Relaxed structures from a DFT study of a free-standing 0.98 nm diameter [110] nanowire of Pt (Fm-3m); 14 atoms per repeat

They can include metastable forms, forms that only their symmetry keeps from distorting, and reference structures, such as a clean host or a free molecule. Many lattices were held, and may come from another functional.

A wire (14 Pt atoms), relaxed in PBEsol:
14
Lattice="2.7698 0 0 0 19.3 0 0 -9.65 16.7143" pbc="T F F"
Pt 1.385 4.871 4.864
Pt 0 2.608 5.102
Pt 0 7.13 5.098
Pt 1.385 8.103 7.149
Pt 1.385 3.285 7.269
Pt 0 5.603 7.257
Pt 0 1.016 7.352
Pt 1.385 6.365 9.446
Pt 0 8.634 9.362
Pt 0 4.047 9.457
Pt 1.385 1.547 9.565
Pt 0 2.52 11.617
Pt 0 7.042 11.613
Pt 1.385 4.779 11.85
